Relaxed structures: Y2Sc2Si3

In Y2Sc2Si3, one Si atom in 12 (8-fold site) was replaced by P, Ge or Sb. All runs used one cell of 28 atoms, in which the atoms and the lattice relaxed.

P substituting for Si (8-fold site) in Y2Sc2Si3 (P-6m2), 1 in 12, relaxed in PBEsol:
{"group": "P3m1", "cell": {"a": 9.224, "c": 9.435}, "sites": [["P", "1c", "2/3", "1/3", 0.8212], ["Sc", "1a", 0, 0, 0.2213], ["Sc", "1a", 0, 0, 0.7802], ["Sc", "3d", 0.0081, 0.504, 0.2229], ["Sc", "3d", 0.5048, 0.0095, 0.77], ["Si", "1a", 0, 0, 0.4965], ["Si", "1c", "2/3", "1/3", 0.1784], ["Si", "3d", 0.0048, 0.5024, 0.4956], ["Si", "3d", 0.1641, 0.3283, 0.1212], ["Si", "3d", 0.1659, 0.3319, 0.8604], ["Y", "1b", "1/3", "2/3", 0.9877], ["Y", "1c", "2/3", "1/3", 0.498], ["Y", "3d", 0.1668, 0.3335, 0.5395], ["Y", "3d", 0.3597, 0.1798, 0.9961]]}

Ge substituting for Si (8-fold site) in Y2Sc2Si3 (P-6m2), 1 in 12, relaxed in PBEsol:
{"group": "P3m1", "cell": {"a": 9.426, "c": 8.968}, "sites": [["Ge", "1a", 0, 0, 0.1468], ["Sc", "1b", "1/3", "2/3", 0.2143], ["Sc", "1b", "1/3", "2/3", 0.7838], ["Sc", "3d", 0.3339, 0.167, 0.7844], ["Sc", "3d", 0.3364, 0.1682, 0.215], ["Si", "1a", 0, 0, 0.8595], ["Si", "1b", "1/3", "2/3", 0.4989], ["Si", "3d", 0.0003, 0.5001, 0.8597], ["Si", "3d", 0.0005, 0.5002, 0.1383], ["Si", "3d", 0.3334, 0.1667, 0.4994], ["Y", "1a", 0, 0, 0.5063], ["Y", "1c", "2/3", "1/3", 0.9984], ["Y", "3d", 0.0001, 0.5001, 0.5016], ["Y", "3d", 0.1668, 0.3335, 0.9988]]}

Sb substituting for Si (8-fold site) in Y2Sc2Si3 (P-6m2), 1 in 12, relaxed in PBEsol:
{"group": "P3m1", "cell": {"a": 9.27, "c": 9.532}, "sites": [["Sb", "1a", 0, 0, 0.1879], ["Sc", "1b", "1/3", "2/3", 0.2199], ["Sc", "1b", "1/3", "2/3", 0.775], ["Sc", "3d", 0.3268, 0.1634, 0.77], ["Sc", "3d", 0.3623, 0.1811, 0.2254], ["Si", "1a", 0, 0, 0.8307], ["Si", "1b", "1/3", "2/3", 0.4936], ["Si", "3d", 0.0026, 0.5013, 0.8585], ["Si", "3d", 0.0054, 0.5027, 0.1169], ["Si", "3d", 0.3393, 0.1696, 0.4939], ["Y", "1a", 0, 0, 0.5105], ["Y", "1c", "2/3", "1/3", 0.9822], ["Y", "3d", 0.0001, 0.5, 0.5415], ["Y", "3d", 0.1584, 0.3167, 0.994]]}
